Relaxed point defects in Ca2BiVO6 (Cmc21)

Each is one defect in a periodic cell, named by the atoms that it adds and removes. Nearby atoms may have rearranged, and its site needn't be the most stable one. Unless it was free, the lattice is the bulk crystal's, which may come from another functional.

V in place of one O atom (Bi8Ca16O47V9, charge +4, atomic moments summing to 0.9 μB), loosely relaxed in r2SCAN:
80
Lattice="-8.8777 0 5.5444 -8.8777 0 -5.5444 0 -11.9367 0" pbc="T T T"
O -10.049 -5.925 -4.21
O -8.904 -2.214 -4.201
O -8.72 -11.221 -3.83
O -10.161 -8.905 -3.809
O -7.439 -8.81 -3.737
Bi -8.405 -4.548 -3.61
O -6.059 -2.994 -3.646
V -8.793 -9.667 -3.09
Ca -7.207 -1.077 -2.864
Ca -11.436 -7.168 -2.821
Ca -10.68 -1.435 -2.801
Bi -13.193 -10.904 -2.736
Bi -4.39 -10.9 -2.71
Ca -6.036 -7.3 -2.679
O -7.356 -5.662 -1.845
O -14.634 -11.921 -1.395
O -8.828 -9.732 -1.357
O -4.452 -3.814 -1.354
O -13.209 -3.688 -1.361
O -11.919 -0.159 -1.377
O -5.805 -0.054 -1.398
O -3.086 -0.109 -1.374
O -10.163 -5.955 -1.228
O -14.435 -8.942 -1.032
V -8.776 -4.842 -1.004
O -8.977 -0.758 -1.01
O -5.769 -8.903 -0.887
O -4.358 -6.64 -0.898
O -13.288 -6.518 -0.94
O -2.996 -9.004 -0.818
O -11.603 -8.679 -0.79
O -7.529 -3.127 -0.763
O -10.098 -3.341 -0.707
V -13.15 -8.106 -0.255
Ca -14.991 -4.647 -0.321
V -4.371 -8.218 -0.165
Ca -10.546 -10.841 -0.05
Ca -2.697 -4.773 -0.067
V -8.862 -2.229 -0.143
Ca -1.654 -10.812 -0.018
Ca -7.038 -10.625 -0.03
Ca -15.846 -10.53 -0.013
Ca -5.981 -4.777 0.023
Bi -13.352 -1.09 0.049
Bi -4.443 -1.115 0.046
Ca -11.798 -4.837 0.117
Bi -9.331 -7.493 0.26
O -8.046 -5.6 0.66
O -14.639 -11.829 1.38
O -5.706 -11.829 1.373
O -3.001 -0.069 1.389
O -11.933 -0.012 1.384
O -13.292 -8.173 1.45
O -10.486 -6.186 1.504
O -8.896 -2.131 1.549
O -4.353 -8.21 1.553
O -13.679 -5.366 1.73
O -2.999 -3.141 1.709
O -8.607 -11.234 1.798
O -10.271 -9.107 1.819
O -7.615 -8.692 1.774
O -4.499 -5.42 1.835
O -12.125 -3.133 1.757
O -5.768 -3.03 1.804
V -8.801 -9.71 2.523
V -13.535 -3.812 2.48
V -4.39 -3.797 2.463
Ca -7.084 -1.18 2.74
Ca -6.031 -7.302 2.832
Bi -9.071 -4.932 2.779
Ca -10.79 -1.44 2.771
Ca -11.623 -7.505 2.915
O -7.554 -6.012 3.964
O -10.259 -6.184 4.155
O -8.797 -9.603 4.255
O -9.013 -0.667 4.45
O -10.17 -3.164 4.454
O -7.442 -2.886 4.498
V -8.88 -2.218 5.135
Bi -8.934 -7.184 5.475

V in place of one O atom (Bi8Ca16O47V9, charge +6, atomic moments summing to 0.9 μB), loosely relaxed in r2SCAN:
80
Lattice="-8.8777 0 5.5444 -8.8777 0 -5.5444 0 -11.9367 0" pbc="T T T"
Bi -9.03 -7.091 -5.323
O -10.531 -5.817 -4.232
O -9.061 -2.237 -4.135
O -8.75 -11.282 -3.749
O -10.105 -8.896 -3.706
O -7.389 -8.892 -3.671
O -7.661 -5.723 -3.439
Bi -10.11 -3.989 -3.168
V -8.749 -9.707 -3.025
Ca -7.07 -1.172 -2.931
Bi -4.333 -10.907 -2.692
Bi -13.291 -10.806 -2.746
Ca -11.48 -7.336 -2.714
Ca -10.459 -0.785 -2.742
Ca -5.991 -7.354 -2.586
V -8.262 -5.439 -1.823
O -14.653 -11.928 -1.411
O -9.925 -5.992 -1.401
O -5.71 -0.149 -1.426
O -2.995 -0.104 -1.363
O -11.909 -11.821 -1.335
O -8.799 -9.765 -1.286
O -4.7 -3.722 -1.278
O -13.408 -3.813 -1.224
O -7.935 -3.686 -1.084
O -10.538 -2.866 -0.98
O -8.661 -0.902 -1.039
O -5.603 -9.028 -0.867
O -14.321 -8.936 -0.923
O -4.344 -6.633 -0.928
O -13.103 -6.533 -0.847
O -2.839 -8.854 -0.742
O -11.472 -8.661 -0.657
O -7.337 -6.405 -0.649
Ca -2.96 -4.838 -0.292
V -8.995 -2.418 -0.34
Ca -6.987 -10.727 -0.078
Ca -1.623 -10.722 -0.064
V -4.303 -8.187 -0.137
V -13.04 -8.102 -0.139
Ca -15.775 -10.502 0.023
Bi -13.272 -1.034 -0.002
Ca -10.547 -10.739 0.118
Bi -4.35 -1.06 0.079
Bi -9.226 -7.589 0.228
Ca -11.639 -4.777 0.195
Ca -15.129 -4.677 0.175
Ca -6.185 -4.585 0.186
O -5.712 -11.868 1.368
O -14.567 -11.84 1.357
O -3.002 -11.818 1.386
O -8.933 -2.368 1.356
O -11.88 -0.035 1.418
O -10.049 -6.046 1.488
O -13.21 -8.151 1.558
O -4.372 -8.132 1.587
O -8.573 -11.199 1.839
O -7.597 -8.587 1.799
O -3.128 -3.252 1.791
O -14.738 -2.949 1.76
O -10.215 -9.07 1.894
O -13.5 -5.351 1.86
O -11.95 -3.184 1.942
O -5.9 -2.944 1.925
O -4.922 -5.395 2.004
V -13.453 -3.769 2.534
V -8.73 -9.66 2.574
V -4.636 -3.829 2.63
Ca -10.694 -1.409 2.739
Ca -7.158 -1.112 2.718
Ca -11.508 -7.421 2.905
Ca -6.024 -7.301 3.037
Bi -8.959 -4.865 3.091
O -10.239 -6.107 4.225
O -8.697 -9.56 4.297
O -7.562 -6.048 4.359
O -8.992 -0.728 4.446
O -10.149 -3.253 4.459
O -7.478 -2.954 4.615
V -8.903 -2.25 5.176

V in place of one O atom (Bi8Ca16O47V9, charge -2, atomic moments summing to 2.6 μB), loosely relaxed in r2SCAN:
80
Lattice="-8.8777 0 5.5444 -8.8777 0 -5.5444 0 -11.9367 0" pbc="T T T"
Bi -8.76 -7.089 -5.372
O -10.324 -6.104 -4.285
O -8.94 -2.158 -4.037
O -7.363 -5.983 -3.922
O -8.881 -11.347 -3.791
O -7.423 -9.07 -3.698
O -10.203 -8.98 -3.732
O -6.145 -3.4 -3.468
V -8.846 -9.785 -3.057
Ca -11.628 -7.323 -2.796
Bi -9.982 -4.443 -2.847
Bi -13.391 -10.826 -2.691
Ca -6.033 -7.408 -2.698
Ca -7.096 -1.335 -2.747
Ca -10.55 -1.004 -2.726
Bi -4.427 -10.867 -2.643
V -7.358 -4.614 -2.469
O -10.547 -5.936 -1.379
O -14.661 -0.122 -1.354
O -5.748 -0.126 -1.353
O -3.027 -0.059 -1.37
O -11.953 -11.852 -1.332
O -8.881 -9.829 -1.349
O -13.341 -3.786 -1.215
O -3.028 -8.948 -1.095
O -4.432 -3.634 -1.148
O -5.832 -9.01 -0.985
O -11.95 -8.921 -0.988
O -13.461 -6.684 -1.005
O -4.465 -6.545 -1.004
O -7.547 -3.289 -1
O -8.703 -0.701 -1.036
O -14.713 -9.069 -0.884
O -1.388 -3.075 -0.86
O -10.349 -2.848 -0.943
O -16.357 -3.019 -0.794
V -13.346 -8.222 -0.272
V -4.39 -8.207 -0.245
Bi -8.746 -6.78 -0.242
Ca -2.755 -4.975 -0.234
V -8.837 -2.271 -0.248
Ca -1.755 -10.578 -0.06
Ca -16.014 -10.807 0.028
Ca -7.108 -10.708 -0.041
Ca -10.62 -10.55 0.049
Ca -14.968 -4.826 0.07
Bi -13.215 -1.091 0.075
Bi -4.353 -1.083 0.128
Ca -6.007 -4.762 0.201
Ca -11.569 -4.563 0.161
O -10.061 -5.808 1.316
O -11.922 -11.843 1.406
O -3.083 -11.691 1.389
O -14.639 -0.067 1.427
O -5.81 -0.009 1.424
O -13.269 -8.245 1.454
O -4.486 -8.152 1.529
O -7.376 -6.007 1.465
O -8.838 -2.305 1.499
O -13.139 -5.352 1.75
O -4.195 -5.117 1.734
O -8.898 -11.417 1.833
O -12.019 -2.873 1.844
O -7.434 -9.153 1.858
O -10.225 -9.06 1.882
O -5.99 -3.154 1.988
O -3.375 -2.427 2.103
V -8.848 -9.838 2.533
V -13.294 -3.802 2.64
V -4.458 -3.64 2.608
Ca -11.484 -7.246 2.657
Ca -10.598 -1.286 2.74
Ca -6.249 -7.422 2.823
Bi -8.733 -4.936 2.845
Ca -7.163 -1.298 2.799
O -10.089 -6.176 4.086
O -8.806 -9.784 4.267
O -7.431 -6.078 4.274
O -8.877 -0.712 4.541
V -8.897 -2.257 5.32

V in place of one Ca atom (Bi8Ca15O48V9, charge +3), loosely relaxed in r2SCAN:
80
Lattice="-8.8777 0 5.5444 -8.8777 0 -5.5444 0 -11.9367 0" pbc="T T T"
Bi -8.831 -7.011 -5.442
O -8.329 -11.103 -4.211
O -10.291 -6.017 -4.093
O -7.582 -5.799 -4.138
O -9.047 -2.023 -4.085
O -10.17 -9.137 -3.687
O -5.972 -2.829 -3.682
O -7.437 -8.65 -3.573
V -8.66 -9.708 -3.124
Bi -13.199 -10.819 -2.814
Ca -7.311 -1.124 -2.766
Ca -11.472 -7.41 -2.718
Ca -6.078 -6.985 -2.743
Bi -8.993 -4.891 -2.686
Ca -10.835 -1.491 -2.703
Bi -4.352 -10.731 -2.518
O -8.709 -9.975 -1.428
O -7.578 -5.953 -1.353
O -4.51 -3.688 -1.354
O -5.777 -0.028 -1.383
O -10.283 -6.077 -1.321
O -13.388 -3.753 -1.29
O -12.212 -0.177 -1.34
O -3.091 -0.028 -1.298
O -15.22 -11.837 -1.179
O -9.159 -0.685 -1.09
O -5.696 -8.924 -0.958
O -13.351 -6.892 -0.996
O -2.97 -9.015 -0.937
O -4.28 -6.608 -0.935
O -10.367 -3.071 -0.917
O -1.532 -3.014 -0.896
O -7.587 -2.868 -0.948
O -11.809 -9.067 -0.729
O -14.661 -9.356 -0.431
V -9.021 -2.215 -0.285
V -4.318 -8.189 -0.244
V -13.211 -8.333 -0.102
Ca -10.473 -10.878 -0.022
Ca -1.524 -10.762 -0.036
V -15.738 -10.735 -0.012
Ca -11.671 -4.782 0.025
Ca -2.786 -4.79 0.027
Ca -6.295 -4.573 -0.003
Ca -15.206 -4.548 -0.001
Ca -6.997 -10.566 0.056
Bi -8.891 -7.025 0.098
Bi -4.42 -1.114 0.085
Bi -13.319 -1.126 0.25
O -14.754 -11.538 1.276
O -2.992 -11.843 1.426
O -10.248 -5.912 1.434
O -7.549 -5.883 1.386
O -9.034 -2.138 1.436
O -12.012 -11.895 1.461
O -5.715 -11.904 1.51
O -4.336 -8.284 1.487
O -13.131 -8.076 1.57
O -8.688 -11.251 1.745
O -12.155 -2.868 1.654
O -4.606 -5.349 1.812
O -13.518 -5.218 1.752
O -3.213 -3.052 1.77
O -5.957 -2.997 1.87
O -7.183 -9.047 1.996
O -9.918 -8.931 2.297
V -4.577 -3.783 2.523
V -13.479 -3.661 2.474
V -8.537 -9.813 2.688
Ca -6.085 -7.059 2.675
Ca -7.312 -1.275 2.732
Ca -10.769 -1.403 2.837
Ca -11.395 -7.26 2.895
Bi -8.869 -4.862 2.869
O -10.168 -5.957 4.244
O -7.469 -5.993 4.157
O -9.159 -0.692 4.425
O -8.329 -9.994 4.475
O -7.631 -2.884 4.608
V -9.051 -2.175 5.279

V in place of one Ca atom (Bi8Ca15O48V9, charge +2, atomic moments summing to 0.9 μB), loosely relaxed in r2SCAN:
80
Lattice="-8.8777 0 5.5444 -8.8777 0 -5.5444 0 -11.9367 0" pbc="T T T"
Bi -8.838 -7.024 -5.439
O -8.341 -11.106 -4.197
O -10.294 -6.024 -4.087
O -7.581 -5.818 -4.131
O -9.033 -2.035 -4.067
O -10.185 -9.135 -3.673
O -5.942 -2.854 -3.682
O -7.457 -8.655 -3.577
V -8.677 -9.713 -3.116
Bi -13.211 -10.79 -2.784
Ca -7.269 -1.115 -2.791
Ca -11.495 -7.406 -2.693
Ca -6.07 -7.015 -2.739
Bi -8.985 -4.888 -2.681
Ca -10.829 -1.463 -2.69
Bi -4.369 -10.749 -2.575
O -8.717 -9.962 -1.415
O -7.563 -5.956 -1.351
O -5.777 -0.025 -1.364
O -10.27 -6.079 -1.321
O -13.378 -3.781 -1.289
O -4.509 -3.706 -1.328
O -12.211 -0.14 -1.339
O -3.087 -0.035 -1.315
O -15.188 -11.823 -1.169
O -9.144 -0.675 -1.08
O -5.683 -8.925 -0.965
O -13.343 -6.837 -0.991
O -7.578 -2.869 -0.957
O -2.933 -8.966 -0.889
O -4.295 -6.599 -0.942
O -10.358 -3.066 -0.911
O -1.513 -3.019 -0.883
O -11.848 -9.062 -0.772
O -14.685 -9.265 -0.509
V -9.007 -2.21 -0.285
V -4.316 -8.176 -0.241
Ca -1.533 -10.748 -0.057
V -13.255 -8.318 -0.123
Ca -10.486 -10.819 0.012
V -15.795 -10.739 -0.024
Ca -11.666 -4.794 0.03
Ca -2.782 -4.793 0.026
Ca -15.186 -4.573 0.01
Ca -6.294 -4.576 0.01
Ca -6.993 -10.565 0.056
Bi -8.873 -7.028 0.094
Bi -4.403 -1.09 0.082
Bi -13.347 -1.104 0.246
O -14.678 -11.597 1.342
O -2.989 -11.818 1.435
O -10.237 -5.932 1.438
O -7.544 -5.895 1.403
O -9.003 -2.156 1.438
O -11.967 -11.921 1.452
O -5.707 -11.888 1.515
O -4.357 -8.26 1.492
O -13.167 -8.106 1.569
O -8.67 -11.284 1.746
O -12.11 -2.918 1.715
O -4.603 -5.347 1.802
O -13.497 -5.244 1.765
O -3.189 -3.056 1.791
O -7.274 -8.993 1.922
O -5.944 -2.989 1.884
O -10.033 -9.01 2.135
V -4.564 -3.786 2.527
V -13.455 -3.687 2.495
V -8.608 -9.799 2.631
Ca -6.094 -7.103 2.718
Ca -7.288 -1.248 2.747
Ca -10.742 -1.399 2.833
Ca -11.415 -7.292 2.871
Bi -8.87 -4.862 2.878
O -10.18 -5.98 4.234
O -7.481 -6 4.169
O -8.417 -9.923 4.388
O -9.129 -0.693 4.448
O -7.61 -2.894 4.628
V -9.03 -2.182 5.295

V in place of one Bi atom (Bi7Ca16O48V9, charge +2), loosely relaxed in r2SCAN:
80
Lattice="-8.8777 0 5.5444 -8.8777 0 -5.5444 0 -11.9367 0" pbc="T T T"
V -9.09 -6.602 -5.112
O -9.56 -8.164 -4.263
O -7.705 -6.045 -4.098
O -10.167 -5.598 -4.142
O -8.915 -2.114 -4.114
O -9.006 -10.947 -3.961
O -5.953 -3.089 -3.717
O -7.053 -9.165 -3.577
V -8.669 -9.445 -3.24
Bi -4.476 -10.893 -2.776
Ca -7.124 -1.309 -2.806
Ca -10.668 -1.216 -2.839
Ca -6.03 -7.188 -2.693
Ca -11.651 -7.023 -2.736
Bi -8.78 -4.75 -2.417
O -8.918 -9.519 -1.551
O -3.127 -0.131 -1.472
O -14.693 -0.1 -1.436
O -5.823 -0.062 -1.415
O -11.994 -0.024 -1.429
O -10.185 -5.954 -1.293
O -7.467 -6.011 -1.252
O -4.575 -3.795 -1.291
O -13.311 -3.814 -1.249
O -11.806 -8.795 -1.005
O -13.381 -6.594 -0.963
O -10.271 -3.006 -0.996
O -7.551 -3.02 -0.966
O -8.91 -0.624 -1.027
O -14.564 -9.022 -0.892
O -3.09 -9.038 -0.863
O -5.844 -8.85 -0.85
O -4.312 -6.635 -0.944
V -8.923 -2.199 -0.299
Ca -1.716 -10.789 -0.215
V -13.217 -8.166 -0.247
V -4.419 -8.185 -0.179
Ca -15.971 -10.696 -0.08
Ca -10.614 -10.67 -0.1
Ca -7.147 -10.669 -0.101
Ca -15.085 -4.782 0.028
Ca -2.832 -4.67 -0.026
Bi -13.321 -1.104 0.003
Bi -4.462 -1.069 0.036
Ca -11.595 -4.723 0.128
Bi -8.864 -7.098 0.196
Ca -6.208 -4.695 0.166
O -11.967 -11.888 1.32
O -5.836 -11.887 1.344
O -3.095 -11.832 1.312
O -8.934 -2.289 1.414
O -14.694 -0.019 1.351
O -13.168 -8.154 1.474
O -4.408 -8.131 1.554
O -10.243 -5.985 1.587
O -7.523 -5.964 1.608
O -8.84 -11.368 1.692
O -10.22 -9.032 1.747
O -7.464 -9.013 1.749
O -13.479 -5.386 1.822
O -4.343 -5.309 1.814
O -12.038 -3.082 1.853
O -5.87 -3.07 1.913
O -3.113 -2.928 1.863
V -8.837 -9.81 2.422
V -13.443 -3.812 2.529
V -4.437 -3.752 2.571
Ca -10.686 -1.35 2.697
Ca -7.189 -1.273 2.712
Bi -4.488 -10.861 2.775
Ca -11.457 -7.456 2.926
Ca -6.279 -7.405 2.957
Bi -8.887 -4.997 3.031
O -8.824 -9.8 4.13
O -10.193 -6.256 4.543
O -7.772 -6.251 4.531
O -8.934 -0.715 4.463
O -10.308 -3.051 4.604
O -7.562 -3.084 4.617
V -8.926 -2.248 5.251

V in place of one Bi atom (Bi7Ca16O48V9, charge +1, atomic moments summing to 0.9 μB), loosely relaxed in r2SCAN:
80
Lattice="-8.8777 0 5.5444 -8.8777 0 -5.5444 0 -11.9367 0" pbc="T T T"
V -9.067 -6.684 -5.174
O -9.586 -8.231 -4.209
O -7.671 -6.045 -4.068
O -10.196 -5.659 -4.122
O -8.917 -2.094 -4.103
O -8.991 -10.988 -3.949
O -5.944 -3.092 -3.706
O -7.059 -9.181 -3.58
V -8.673 -9.478 -3.225
Bi -4.469 -10.882 -2.762
Ca -11.599 -7.05 -2.78
Ca -7.125 -1.319 -2.778
Ca -10.667 -1.226 -2.807
Ca -6.051 -7.186 -2.715
Bi -8.803 -4.802 -2.541
O -8.909 -9.549 -1.527
O -14.692 -0.107 -1.425
O -5.814 -0.06 -1.402
O -3.12 -0.112 -1.45
O -11.99 -0.021 -1.409
O -10.195 -5.965 -1.314
O -7.475 -6.02 -1.272
O -13.347 -3.817 -1.255
O -4.558 -3.799 -1.296
O -11.803 -8.826 -1.014
O -13.361 -6.598 -0.976
O -4.34 -6.636 -0.951
O -10.293 -2.956 -0.959
O -8.911 -0.586 -1.027
O -14.568 -9.022 -0.906
O -3.081 -9.024 -0.882
O -5.843 -8.878 -0.86
O -7.54 -2.962 -0.924
V -13.21 -8.172 -0.271
V -8.927 -2.163 -0.286
Ca -1.711 -10.758 -0.185
V -4.424 -8.189 -0.202
Ca -15.963 -10.7 -0.069
Ca -10.605 -10.669 -0.08
Ca -7.153 -10.672 -0.084
Ca -15.109 -4.819 0.039
Ca -2.8 -4.688 -0.005
Bi -13.314 -1.106 0.016
Ca -11.591 -4.708 0.087
Ca -6.229 -4.677 0.135
Bi -4.456 -1.076 0.052
Bi -8.871 -7.068 0.155
O -11.961 -11.892 1.342
O -3.09 -11.827 1.331
O -5.83 -11.888 1.36
O -8.937 -2.245 1.432
O -14.687 -0.025 1.368
O -13.177 -8.164 1.451
O -4.396 -8.146 1.531
O -10.254 -5.961 1.538
O -7.528 -5.962 1.573
O -8.838 -11.346 1.702
O -10.222 -9.02 1.777
O -7.454 -9.01 1.767
O -13.456 -5.394 1.822
O -4.383 -5.316 1.814
O -12.031 -3.072 1.851
O -5.887 -3.058 1.906
O -3.123 -2.932 1.883
V -8.832 -9.79 2.439
V -13.429 -3.82 2.524
V -4.462 -3.758 2.563
Ca -10.683 -1.354 2.722
Ca -7.192 -1.278 2.721
Bi -4.484 -10.856 2.801
Ca -11.476 -7.4 2.904
Ca -6.254 -7.368 2.922
Bi -8.909 -5.026 3.041
O -8.814 -9.786 4.154
O -7.736 -6.285 4.478
O -10.22 -6.199 4.456
O -8.922 -0.697 4.468
O -7.563 -3.074 4.643
O -10.322 -3.013 4.622
V -8.927 -2.233 5.261

Bi in place of one O atom (Bi9Ca16O47V8, charge +1), loosely relaxed in r2SCAN:
80
Lattice="-8.8777 0 5.5444 -8.8777 0 -5.5444 0 -11.9367 0" pbc="T T T"
Bi -8.83 -7.169 -5.488
O -10.299 -6.08 -4.304
O -7.3 -6.263 -4.163
O -8.95 -2.248 -3.976
O -10.168 -9.019 -3.753
O -8.88 -11.413 -3.68
O -7.403 -9.167 -3.703
O -12.199 -2.476 -3.403
V -8.836 -9.818 -3.022
Ca -6.001 -7.595 -2.86
Bi -10.145 -4.442 -2.861
Ca -11.566 -7.402 -2.816
Ca -7.103 -1.261 -2.769
Bi -4.408 -10.902 -2.684
Bi -13.384 -10.841 -2.672
Ca -10.57 -0.98 -2.733
Bi -7.393 -4.926 -2.381
O -10.538 -5.98 -1.376
O -5.78 -0.064 -1.352
O -11.971 -11.87 -1.326
O -8.871 -9.742 -1.305
O -4.434 -3.707 -1.28
O -14.673 -0.115 -1.341
O -3.061 -0.067 -1.341
O -13.304 -3.803 -1.186
O -4.408 -6.626 -1.058
O -11.928 -8.932 -1.033
O -13.429 -6.659 -1.035
O -14.701 -9.024 -0.932
O -5.801 -8.954 -0.921
O -3.023 -8.937 -0.916
O -8.852 -0.617 -0.891
O -16.409 -3.051 -0.798
O -1.418 -3.054 -0.815
O -10.264 -2.955 -0.849
O -7.416 -2.945 -0.768
V -13.315 -8.211 -0.323
V -4.413 -8.169 -0.275
Ca -2.752 -4.93 -0.267
V -8.861 -2.19 -0.188
Bi -8.846 -6.898 -0.127
Ca -16.004 -10.758 0.006
Ca -7.136 -10.717 0.012
Ca -1.712 -10.675 -0.031
Ca -15.012 -4.822 -0.018
Ca -10.633 -10.626 0.05
Bi -13.271 -1.1 0.089
Bi -4.411 -1.058 0.13
Ca -11.61 -4.681 0.162
Ca -6.001 -4.566 0.271
O -10.137 -5.957 1.342
O -7.432 -5.951 1.319
O -14.633 -11.909 1.41
O -11.916 -11.92 1.447
O -5.828 -11.934 1.44
O -3.103 -11.733 1.394
O -13.191 -8.252 1.403
O -4.453 -8.095 1.444
O -8.896 -2.217 1.52
O -4.206 -5.073 1.725
O -10.243 -9.062 1.838
O -7.47 -9.047 1.801
O -13.273 -5.306 1.769
O -14.529 -2.838 1.77
O -8.844 -11.38 1.874
O -11.814 -3.079 1.952
O -5.996 -3.1 2.067
V -8.843 -9.789 2.516
V -13.284 -3.742 2.53
Ca -11.477 -7.336 2.694
V -4.468 -3.617 2.651
Ca -6.234 -7.361 2.771
Bi -8.805 -4.937 2.828
Ca -10.608 -1.289 2.837
Ca -7.194 -1.249 2.839
O -10.154 -6.138 4.069
O -8.826 -9.735 4.246
O -7.499 -6.082 4.16
O -8.901 -0.698 4.64
V -8.914 -2.27 5.372

Bi in place of one O atom (Bi9Ca16O47V8, charge +3), loosely relaxed in r2SCAN:
80
Lattice="-8.8777 0 5.5444 -8.8777 0 -5.5444 0 -11.9367 0" pbc="T T T"
Bi -8.805 -7.135 -5.461
O -10.281 -5.963 -4.32
O -7.321 -6.199 -4.074
O -9.197 -2.296 -4.008
O -10.02 -8.976 -3.821
O -8.813 -11.407 -3.698
O -7.269 -9.165 -3.647
O -6.183 -3.318 -3.514
O -12.245 -2.434 -3.276
V -8.738 -9.81 -3.035
Bi -10.284 -4.223 -2.974
Ca -5.868 -7.533 -2.87
Ca -11.301 -7.399 -2.758
Ca -7.219 -1.256 -2.789
Ca -10.62 -0.845 -2.763
Bi -4.469 -10.946 -2.712
Bi -7.669 -4.983 -2.321
O -9.766 -5.965 -1.47
O -5.824 -0.129 -1.377
O -3.117 -0.079 -1.371
O -14.713 -0.02 -1.375
O -12.019 -11.8 -1.343
O -8.831 -9.745 -1.322
O -4.553 -3.846 -1.277
O -4.3 -6.715 -1.12
O -13.386 -3.839 -1.141
O -14.532 -8.863 -0.963
O -11.732 -8.946 -1.009
O -12.991 -6.594 -1.024
O -5.72 -8.971 -0.87
O -2.938 -8.998 -0.936
O -1.553 -3.11 -0.915
O -8.988 -0.628 -0.909
O -10.352 -3.019 -0.827
O -7.532 -2.942 -0.797
V -13.094 -8.169 -0.325
V -4.304 -8.215 -0.258
Ca -2.839 -5.033 -0.306
V -8.973 -2.192 -0.189
Ca -1.643 -10.735 -0.093
Ca -7.081 -10.702 -0.027
Ca -15.863 -10.606 0.021
Ca -15.135 -4.727 0.014
Bi -13.283 -1.065 -0.007
Ca -10.559 -10.699 0.064
Ca -11.663 -4.789 0.144
Bi -4.424 -1.055 0.128
Bi -8.909 -7.192 0.211
Ca -6.127 -4.437 0.331
O -3.115 -11.684 1.344
O -7.471 -5.978 1.299
O -11.944 -11.934 1.406
O -5.822 -11.921 1.418
O -13.06 -8.273 1.397
O -10.22 -6.027 1.385
O -14.666 -0.081 1.395
O -4.243 -8.028 1.456
O -8.998 -2.196 1.516
O -9.993 -8.904 1.702
O -4.316 -4.995 1.739
O -8.737 -11.299 1.825
O -7.275 -9.004 1.847
O -13.347 -5.424 1.838
O -12.191 -3.017 1.834
O -6.092 -3.039 2.15
V -8.678 -9.731 2.502
V -13.481 -3.872 2.556
V -4.562 -3.568 2.709
Bi -4.531 -10.779 2.817
Ca -11.417 -7.449 2.788
Ca -6.016 -7.226 2.761
Ca -10.785 -1.404 2.808
Ca -7.285 -1.152 2.83
Bi -8.802 -4.936 2.868
O -10.104 -6.164 4.091
O -8.739 -9.703 4.226
O -7.438 -6.067 4.15
O -9.079 -0.739 4.585
O -7.683 -3.062 4.733
V -9.088 -2.294 5.315

Bi in place of one O atom (Bi9Ca16O47V8, charge +5), loosely relaxed in r2SCAN:
80
Lattice="-8.8777 0 5.5444 -8.8777 0 -5.5444 0 -11.9367 0" pbc="T T T"
O -7.452 -6.12 -4.047
O -10.174 -6.041 -4.015
O -8.927 -2.234 -4.043
O -8.967 -11.381 -3.791
O -7.357 -9.157 -3.607
O -10.056 -8.771 -3.572
O -11.588 -3.285 -3.506
V -8.793 -9.885 -3.008
Ca -5.801 -7.325 -2.916
Ca -11.847 -7.186 -2.784
Bi -9.612 -4.069 -2.763
Ca -7.06 -1.317 -2.786
Ca -10.595 -0.961 -2.785
Bi -4.448 -10.888 -2.733
Bi -13.369 -10.819 -2.715
Bi -8.807 -7.041 -2.646
O -11.979 -11.904 -1.366
O -14.673 -0.063 -1.38
O -5.771 -0.097 -1.373
O -3.063 -0.052 -1.403
O -8.862 -9.857 -1.302
O -10.129 -5.875 -1.298
O -13.328 -3.839 -1.257
O -4.483 -3.782 -1.247
O -11.91 -8.871 -1.079
O -7.688 -3.17 -1.062
O -5.853 -8.876 -0.995
O -4.438 -6.587 -0.97
O -10.385 -2.893 -0.979
O -8.782 -0.678 -0.953
O -14.713 -8.874 -0.921
O -3.06 -8.908 -0.894
O -13.298 -6.571 -0.949
V -13.273 -8.171 -0.303
V -4.478 -8.172 -0.258
V -8.906 -2.229 -0.27
Ca -1.75 -10.684 -0.098
Ca -2.759 -4.794 -0.06
Ca -15.962 -10.705 -0.036
Ca -7.086 -10.708 -0.021
Ca -10.697 -10.609 0.019
Bi -13.299 -1.083 0.044
Ca -15.098 -4.681 0.104
Ca -11.643 -4.737 0.14
Ca -6.174 -4.491 0.149
Bi -4.391 -1.046 0.056
Bi -9.035 -7.19 0.501
O -7.572 -5.868 1.319
O -14.669 -11.933 1.384
O -11.952 -11.904 1.389
O -5.79 -11.907 1.388
O -3.083 -11.788 1.377
O -13.102 -8.276 1.413
O -8.831 -2.294 1.441
O -4.521 -8.198 1.465
O -10.296 -5.923 1.566
O -8.851 -11.283 1.843
O -10.187 -8.868 1.787
O -7.52 -8.875 1.786
O -14.686 -3.053 1.85
O -13.348 -5.397 1.858
O -4.46 -5.376 1.87
O -11.907 -3.106 1.909
O -5.606 -2.952 1.878
V -8.835 -9.719 2.507
V -13.328 -3.809 2.566
V -4.33 -3.822 2.603
Ca -6.174 -7.189 2.75
Ca -10.64 -1.278 2.741
Ca -7.102 -1.253 2.765
Ca -11.567 -7.293 2.894
Bi -8.908 -4.737 2.912
O -7.498 -5.952 4.135
O -8.846 -9.606 4.234
O -10.19 -6.006 4.224
O -10.246 -3.036 4.609
O -7.533 -2.982 4.594
O -8.915 -0.647 4.562
Bi -8.778 -7.145 5.341
V -8.901 -2.203 5.268
